Relaxed structures: amorphous As26Se41S33

A learned potential made each cell by melting and quenching, and DFT then relaxed it at 0 K.

A cell of the glass, with its volume free (26 As, 33 S and 41 Se atoms), relaxed in r2SCAN+rVV10:
100
Lattice="14.2396 0 0 0 14.2396 0 0 0 14.2396" pbc="T T T"
As 13.272 8.597 0.066
Se 0.132 0.161 0.397
S 11.995 11.817 0.427
Se 4.152 12.701 0.467
S 4.819 5.413 1.087
S 0.999 11.134 1.146
Se 8.824 10.308 1.395
As 11.183 6.16 1.503
S 11.581 8.414 1.516
Se 5.828 9.293 1.468
S 0.69 9.198 1.602
As 6.708 11.569 1.618
Se 12.557 13.637 1.646
Se 13.379 5.403 2.026
S 3.112 4.856 2.142
As 4.128 1.568 2.363
S 4.041 9.302 2.709
Se 7.293 2.639 2.85
S 8.338 7.157 2.822
Se 9.331 1.663 3.39
S 3.783 3.515 3.509
Se 2.618 14.214 3.488
S 5.9 1.069 3.676
Se 0.762 1.347 3.663
Se 10.134 6.028 3.684
S 10.293 12.065 3.698
Se 5.956 11.996 3.9
Se 13.585 11.831 4.476
Se 12.07 3.589 4.614
Se 1.437 7.409 4.587
Se 7.324 7.766 4.609
As 13.339 8.156 4.659
As 4.871 9.94 4.723
S 5.925 5.945 4.795
As 8.909 10.66 4.914
S 11.661 12.825 4.997
S 1.021 5.291 5.051
As 9.74 3.26 5.177
S 2.747 10.636 5.223
S 1.052 2.019 5.799
S 13.754 10.101 5.813
S 4.686 6.514 6.249
S 12.693 7 6.506
Se 7.921 12.143 6.536
Se 10.427 9.813 6.568
Se 6.647 3.226 6.717
S 13.681 1.344 6.84
As 12.512 3.313 6.997
S 1.439 5.169 7.058
Se 4.092 13.396 7.173
As 2.888 9.807 7.317
Se 10.373 2.303 7.367
Se 7.723 5.084 7.701
As 0.301 7.041 7.785
S 7.035 8.359 7.933
As 9.317 11.144 8.229
Se 4.578 11.369 8.157
S 6.012 1.869 8.32
As 5.854 6.456 8.299
As 2.042 14.126 8.344
Se 0.963 10.868 8.362
Se 10.756 13.026 8.569
Se 7.725 0.57 8.878
Se 2.844 2.118 8.992
Se 13.478 6.031 9.713
As 6.991 9.678 9.796
S 0.887 2.67 9.919
Se 2.813 5.606 10.116
As 2.146 11.16 10.437
S 2.378 13.429 10.456
Se 12.563 10.605 10.608
Se 8.461 1.722 10.787
S 12.939 14.226 10.781
As 11.296 12.678 10.883
S 11.743 3.256 11.129
S 14.129 7.596 11.106
As 2.253 7.719 11.055
S 8.713 8.924 11.123
Se 5.199 13.101 11.081
S 5.473 8.656 11.16
As 1.264 4.255 11.462
As 8.367 5.698 11.921
Se 0.209 11 11.928
S 10.557 6.353 11.998
Se 7.333 12.559 11.996
As 11.871 1.292 12.263
As 8.038 0.419 12.823
As 7.119 8.904 12.773
As 4.234 0.11 12.873
As 11.176 4.442 13.035
Se 2.867 3.381 13.081
As 4.316 5.31 13.078
Se 2.939 7.303 13.332
Se 8.817 3.822 13.412
Se 13.711 2.146 13.581
S 6.056 1.144 13.701
S 7.476 6.862 13.66
Se 2.704 11.074 13.871
Se 13.82 6.219 14.086
Se 9.9 11.746 14.06

A cell of the glass, with its volume free (26 As, 33 S and 41 Se atoms), relaxed in r2SCAN+rVV10:
100
Lattice="13.9961 0 0 0 13.9961 0 0 0 13.9961" pbc="T T T"
Se 0.554 6.508 0.043
Se 2.097 11.849 0.024
Se 3.083 1.475 0.188
As 8.914 9.963 0.238
S 10.504 1.479 0.342
As 10.585 3.865 0.463
S 5.193 1.712 0.753
Se 2.153 8.173 0.828
Se 6.542 10.083 0.897
S 13.201 9.772 1.463
S 0.365 0.13 1.754
As 2.587 13.683 1.756
Se 6.677 12.161 1.98
S 11.104 0.7 2.143
Se 8.276 2.642 2.203
Se 12.834 3.513 2.623
Se 4.328 7.246 2.89
As 11.571 7.225 2.978
Se 11.593 9.655 2.973
Se 1.015 6.395 3.342
As 7.998 8.054 3.303
As 0.433 1.724 3.362
Se 8.414 11.707 3.524
Se 6.617 3.416 3.633
As 9.909 1.698 3.773
Se 2.757 1.873 3.773
Se 1.942 9.966 3.855
Se 5.45 1.359 3.973
S 11.363 3.474 4.204
Se 4.255 10.413 4.31
Se 6.257 6.761 4.358
S 13.179 6.748 4.558
Se 9.804 6.995 4.621
As 2.601 7.748 4.584
Se 13.987 12.676 4.579
Se 7.53 9.937 4.779
S 13.212 0.769 4.999
S 4.326 12.464 5.104
S 11.021 11.819 6
S 5.585 1.26 6.178
Se 1.89 3.972 6.246
Se 7.663 0.609 6.421
Se 4.032 4.657 6.414
Se 13.203 11.704 6.52
S 2.446 0.339 7.075
As 7.071 12.313 7.067
As 0.66 5.908 7.171
As 3.398 12.275 7.18
Se 11.961 7.883 7.281
S 10.304 13.238 7.276
Se 7.12 4.227 7.587
S 13.158 4.287 7.663
S 4.758 7.63 7.707
As 11.017 5.133 7.801
As 9.881 9.174 7.774
S 2.09 9.374 8.01
S 10.312 2.922 8.413
As 6.426 9.068 8.376
Se 8.28 7.53 8.619
Se 8.913 12.217 8.696
Se 5.344 12.702 8.654
S 13.52 1.07 8.785
As 5.096 3.989 8.753
S 0.438 9.946 9.054
As 1.64 0.332 9.173
S 1.745 6.011 9.174
As 3.116 7.832 9.306
As 8.517 3.62 9.54
S 7.453 1.545 9.665
As 12.308 7.945 9.688
S 10.925 9.751 9.711
Se 2.31 2.581 9.861
Se 10.945 5.911 10.076
S 5.68 2.173 10.313
As 13.905 2.678 10.324
Se 5.212 5.667 10.553
S 5.859 9.251 10.591
S 2.991 11.392 10.694
S 7.432 10.413 11.15
S 13.449 12.244 11.064
As 0.987 10.541 11.277
S 8.741 9.15 12.135
S 10.33 12.345 12.096
As 3.031 13.132 12.216
Se 13.853 1.299 12.352
As 2.235 5.871 12.394
As 8.616 6.013 12.452
Se 8.971 3.571 12.686
Se 3.186 8.1 12.678
As 5.503 4.497 12.751
Se 5.398 12.74 12.808
Se 6.277 0.875 12.979
Se 12.48 4.51 12.986
As 12.386 12.159 13.084
Se 12.292 9.754 13.44
S 0.165 3.175 13.512
S 3.531 4.703 13.84
Se 6.578 6.308 13.845
S 9.157 12.252 13.751
S 10.158 6.634 13.853

A cell of the glass, with its volume free (26 As, 33 S and 41 Se atoms), relaxed in r2SCAN+rVV10:
100
Lattice="14.244 0 0 0 14.244 0 0 0 14.244" pbc="T T T"
Se 2.113 3.619 0.301
Se 3.695 8.157 0.379
Se 4.638 11.756 0.589
Se 11.574 1.709 0.668
S 0.885 0.415 0.755
S 6.494 2.04 1.072
Se 7.025 7.352 1.199
S 8.669 5.88 1.341
Se 10.023 11.262 1.316
S 11.698 3.772 1.374
Se 0.201 12.563 1.382
As 4.053 4.4 1.495
Se 0.418 6.712 1.688
Se 6.394 11.078 1.961
Se 13.386 9.886 2.423
S 3.916 2.609 2.89
Se 9.513 12.997 2.876
Se 7.519 2.498 3.024
S 11.318 7.454 3.059
As 1.131 8.558 3.075
Se 3.356 6.019 3.178
Se 9.59 6.083 3.348
As 4.951 9.731 3.332
As 13.143 6.086 3.508
Se 5.599 5.652 3.798
Se 8.768 9.614 3.973
As 5.542 3.219 4.309
S 12.525 10.696 4.271
Se 12.228 0.09 4.468
Se 4.21 11.681 4.538
As 13.852 12.514 4.608
Se 6.712 8.871 4.807
As 8.541 11.867 4.815
Se 1.161 1.643 4.925
Se 0.124 7.556 5.013
S 4.27 0.655 5.586
S 12.222 3.221 5.628
As 2.514 10.426 5.636
Se 9.012 0.721 5.903
As 13.344 1.328 6.183
Se 3.006 4.096 6.318
S 10.258 6.377 6.353
Se 10.303 11.63 6.46
As 2.664 1.724 6.787
S 3.813 9.047 6.947
S 7.406 1.791 6.952
Se 13.94 12.244 7.012
Se 2.055 12.244 7.122
Se 5.756 0.325 7.195
Se 12.242 6.37 7.289
S 4.817 4.696 7.416
As 12.405 4.014 7.739
As 9.895 13.612 7.761
S 6.839 7.671 7.863
As 7.136 9.921 7.866
As 8.981 5.437 7.983
Se 4.746 10.412 8.4
S 10.327 3.676 8.527
Se 7.834 12.996 8.909
Se 1.339 9.19 9.1
Se 4.303 5.683 9.314
S 0.527 1.395 9.463
Se 0.651 5.554 9.565
S 9.578 6.785 9.676
S 11.64 12.042 9.667
S 12.746 1.339 9.876
S 7.9 9.837 10.004
As 7.493 7.603 10.105
S 0.664 12.684 10.221
S 3.978 13.753 10.196
As 0.351 10.658 10.638
As 12.82 5.907 10.774
Se 12.195 10.266 10.843
As 4.795 3.893 10.872
S 7.088 4.105 10.867
As 1.483 7.455 10.857
S 1.635 2.052 11.048
As 8.87 12.716 11.116
As 12.198 13.762 11.148
As 5.735 0.56 11.22
Se 9.983 0.598 11.282
As 2.616 0.074 11.932
S 13.724 7.704 11.905
S 3.104 11.001 12.166
Se 10.041 4.088 12.25
Se 6.857 12.981 12.377
Se 13.287 4.304 12.519
S 4.4 5.386 12.57
S 9.029 7.744 12.555
S 1.344 10.109 12.65
S 4.37 1.197 12.932
S 2.417 5.132 12.896
As 7.786 4.406 13.019
As 4.702 9.76 13.408
Se 13.573 1.284 13.738
As 11.462 5.2 13.832
Se 13.187 11.774 13.818
S 7.88 2.223 13.874
Se 7.97 8.97 13.888
S 11.083 12.523 14.099

A cell of the glass, with its volume free (26 As, 33 S and 41 Se atoms), relaxed in r2SCAN+rVV10:
100
Lattice="14.1069 0 0 0 14.1069 0 0 0 14.1069" pbc="T T T"
Se 4.992 5.878 0.171
As 8.664 6.398 0.166
Se 11.367 10.579 0.284
As 5.832 3.577 0.54
Se 13.721 1.602 0.829
S 10.012 1.949 0.979
As 12.965 8.899 1.015
As 9.936 13.844 1.33
S 10.704 6.204 1.392
S 7.711 7.974 1.446
Se 5.286 11.221 1.46
S 7.68 13.665 1.562
Se 0.4 4.85 1.788
As 7.655 11.39 1.79
S 7.458 4.169 2.049
As 5.721 7.114 2.067
Se 2.47 12.554 2.318
Se 0.311 10.295 2.487
As 4.695 13.396 2.64
Se 2.047 7.576 2.881
Se 10.298 2.952 2.972
As 2.341 5.175 3.132
Se 12.738 11.869 3.095
S 10.486 7.011 3.216
S 6.315 5.28 3.3
S 1.156 14.084 3.298
S 4.439 1.989 3.357
Se 10.384 13.729 3.759
Se 11.832 1.45 3.885
S 8.031 11.153 4.032
Se 3.596 8.689 4.337
S 14.074 12.973 4.518
Se 13.397 8.241 4.665
Se 10.254 5.444 4.839
S 4.988 12.738 4.756
Se 5.874 2.202 4.883
As 7.218 13.125 4.935
S 13.714 3.715 5.103
S 1.437 4.585 5.189
S 11.548 9.241 5.418
Se 2.354 10.332 5.398
S 7.506 7.361 6.049
Se 12.207 5.054 6.107
As 2.752 1.559 6.263
As 6.716 5.247 6.496
S 0.278 7.608 6.518
S 8.939 1.531 6.838
S 4.83 2.115 6.922
S 10.592 12.74 6.956
Se 2.458 13.362 7.036
As 5.772 8.245 7.167
S 4.796 6.133 7.293
Se 7.026 12.544 7.26
As 1.461 9.348 7.43
Se 13.818 11.036 7.642
As 12.033 9.397 7.657
Se 10.045 10.761 7.897
As -0.001 1.295 8.107
S 1.882 2.558 8.123
As 9.393 3.429 8.144
As 8.935 13.785 8.13
Se 7.29 4.456 8.719
Se 8.928 7.946 9.015
S 6.867 8.731 9.141
Se 0.902 5.935 9.165
Se 12.837 2.929 9.339
As 2.71 13.627 9.42
As 11.212 1.187 9.799
Se 11.42 6.249 9.835
S 4.678 10.894 9.909
Se 2.508 11.294 9.946
Se 0.426 14.032 10.086
S 9.555 2.655 10.242
S 0.424 7.805 10.186
S 6.604 0.648 10.307
Se 4.166 6.976 10.285
Se 2.763 5.144 10.449
As 9.241 6.39 10.83
S 11.877 9.584 10.886
Se 10.744 12.497 11.49
As 5.381 2.038 11.587
As 12.708 7.56 11.648
S 11.345 0.477 11.953
Se 1.925 1.898 12.042
Se 3.243 8.278 12.073
As 5.005 11.274 12.138
Se 7.376 11.607 12.113
Se 13.953 4.501 12.332
As 7.403 14.011 12.348
As 12.633 11.119 12.353
Se 7.203 3.366 12.69
Se 9.63 7.926 12.681
Se 5.259 8.993 12.985
S 5.331 0.405 13.193
Se 2.091 14.008 13.24
S 0.234 8.861 13.423
S 2.906 3.244 13.581
Se 12.496 3.155 13.618
As 1.641 5.179 13.796
S 14.062 13.823 13.906

A cell of the glass, with its volume free (26 As, 33 S and 41 Se atoms), relaxed in r2SCAN+rVV10:
100
Lattice="14.0843 0 0 0 14.0843 0 0 0 14.0843" pbc="T T T"
As 11.53 12.805 0.097
Se 9.179 7.691 0.611
S 3.933 5.614 1.142
S 7.026 8.013 1.206
Se 0.477 4.751 1.339
S 9.77 13.659 1.351
Se 0.143 0.736 1.48
As 11.959 9.798 1.573
As 11.54 2.889 1.808
Se 13.805 8.181 1.818
S 11.221 5.154 1.867
Se 3.444 1.959 2.055
Se 3.481 10.673 2.215
Se 9.173 2.664 2.37
S 12.567 11.641 2.417
As 2.166 6.048 2.533
Se 10.106 8.564 2.619
S 6.336 0.333 2.847
As 9.144 5.003 2.871
As 1.313 2.158 3.103
Se 4.195 8.749 3.383
S 10.084 13.605 3.361
Se 1.933 11.783 3.526
S 6.094 12.573 3.687
Se 6.412 3.448 3.787
As 8.982 11.626 3.761
As 4.802 1.602 3.995
As 5.175 5.5 4.002
S 13.808 8.212 4.015
S 3.02 4.856 4.324
S 6.207 8.917 4.34
As 12.35 6.5 4.576
S 3.15 13.359 4.656
Se 1.593 0.718 5.117
S 9.703 4.862 5.127
S 10.198 10.41 5.245
S 7.431 12.376 5.232
As 12.377 11.094 5.359
Se 14.004 4.928 5.545
Se 12.769 2.932 5.634
Se 12.199 13.48 5.575
As 9.243 6.903 5.992
Se 5.965 5.56 6.281
S 6.067 9.305 6.32
Se 11.582 7.496 6.598
Se 2.891 7.61 6.707
Se 2.892 11.296 7.065
Se 9.591 2.165 7.396
As 5.18 7.491 7.444
S 4.842 1.531 7.61
As 13.466 13.177 7.632
As 11.643 3.317 7.815
Se 12.719 10.9 7.806
Se 3.265 3.025 7.902
Se 4.933 12.027 8.001
S 8.809 6.05 8.09
S 8.98 12.108 8.118
Se 2.369 9.319 8.233
Se 1.121 5.575 8.89
S 7.903 13.586 9.012
S 11.952 13.999 9.118
Se 8.147 7.824 9.164
S 2.262 13.907 9.214
S 12.642 1.816 9.313
As 4.482 14.04 9.31
Se 10.296 8.856 9.459
As 9.352 1.192 9.603
As 4.254 3.965 9.907
As 9.86 11.139 10.034
S 13.775 4.566 10.246
S 2.922 5.799 10.171
As 1.595 1.711 10.327
Se 7.485 2.474 10.467
As 12.176 6.184 10.556
Se 13.734 9.347 10.567
Se 10.311 4.647 10.661
S 13.957 11.456 11.111
Se 7.845 10.685 11.227
S 3.494 2.361 11.392
As 2.052 11.661 11.891
S 0.423 0.761 12.083
Se 7.21 6.15 12.141
Se 5.432 7.62 12.153
Se 2.63 9.359 12.16
S 10.011 13.334 12.427
Se 0.493 8.382 12.529
S 6.586 13.795 12.636
As 7.746 1.643 12.759
Se 12.125 6.394 12.97
As 10.404 4.687 13.113
As 8.173 12.201 13.125
S 3.018 5.577 13.416
Se 11.707 2.687 13.49
S 5.944 2.863 13.491
Se 1.68 3.828 13.597
Se 11.074 10.455 13.567
As 1.793 0.284 13.845
Se 6.045 9.27 13.859
S 1.411 12.125 13.999
Se 6.92 4.721 14.075

A cell of the glass, with its volume free (26 As, 33 S and 41 Se atoms), relaxed in r2SCAN+rVV10:
100
Lattice="14.1161 0 0 0 14.1161 0 0 0 14.1161" pbc="T T T"
As 2.236 11.694 0.041
Se 10.474 10.795 0.377
As 8.687 12.298 0.436
Se 2.802 5.992 0.519
Se 9.809 0.319 0.746
S 2.751 0.401 0.76
S 8.217 3.441 1.344
Se 10.2 7.775 1.312
Se 4.298 11.501 1.254
Se 0.615 0.561 1.435
As 7.7 1.25 1.519
Se 4.846 5.231 1.457
As 3.563 9.187 1.569
Se 13.677 8.754 2.039
Se 13.697 6.365 2.242
Se 7.194 7.709 2.223
As 1.429 2.628 2.397
Se 12.909 11.816 2.411
Se 12.127 1.79 2.485
S 10.355 5.873 2.601
Se 6.988 9.996 2.627
S 5.417 6.575 3.079
S 1.425 5.838 3.297
As 11.908 9.827 3.396
As 4.797 2.086 3.457
S 13.558 3.146 3.451
Se 2.064 9.511 3.54
S 7.904 1.229 3.769
Se 6.002 0.069 4.22
Se 11.342 0.325 4.243
S 2.664 1.76 4.167
Se 11.423 6.556 4.366
As 14.099 11.961 4.519
Se 8.274 10.546 4.556
Se 3.443 12.676 4.642
Se 3.907 10.347 4.784
S 5.076 3.516 5.236
Se 7.039 4.534 5.216
S 13.135 13.916 5.318
S 12.814 10.291 5.418
Se 0.883 5.866 5.477
S 9.498 7.151 5.528
As 2.971 6.986 5.958
Se 11.395 3.622 6.339
Se 6.819 10.927 6.325
Se 9.574 0.431 6.921
Se 0.692 2.413 6.924
S 7.918 3.983 7.131
As 3.52 12.772 7.075
S 10.221 7.989 7.225
Se 6.383 8.734 7.164
S 3.673 0.908 7.33
S 9.649 2.709 7.384
S 3.675 5.447 7.461
Se 2.385 8.837 7.468
S 1.309 12.829 7.658
As 12.926 3.17 8.236
As 1.691 0.858 8.452
Se 0.073 5.208 8.455
Se 8.803 13.733 8.912
Se 9.465 6.953 9.03
S 12.472 13.356 9.006
As 3.897 6.686 9.323
S 1.865 7.698 9.273
As 6.455 8.965 9.573
S 8.017 10.564 9.638
S 5.514 2.745 9.722
S 10.925 5.427 9.719
As 12.789 6.732 9.716
Se 4.398 10.233 10.042
S 5.151 13.554 10.157
S 6.779 4.22 10.364
As 10.75 13.448 10.466
Se 0.076 10.422 10.601
As 14.107 12.826 10.562
Se 10.96 10.229 10.749
Se 10.632 1.716 10.941
Se 3.203 4.98 10.925
As 6.184 1.153 11.227
Se 13.879 2.506 11.54
S 13.763 6.055 11.674
As 5.066 11.855 11.696
As 8.782 10.238 11.805
S 2.862 12.311 12.078
S 8.327 12.434 12.286
As 5.953 4.995 12.409
As 3.166 6.95 12.399
S 5.397 7.229 12.392
As 12.563 10.606 12.49
S 12.886 12.906 12.504
As 2.705 1.194 12.711
As 11.972 1.81 12.924
Se 8.225 5.727 12.893
Se 13.317 7.679 13.046
S 4.914 1.628 13.077
Se 1.397 3.244 13.077
As 8.939 3.441 13.28
Se 10.92 7.219 13.321
S 11.15 3.885 13.488
S 2.198 9.379 13.906
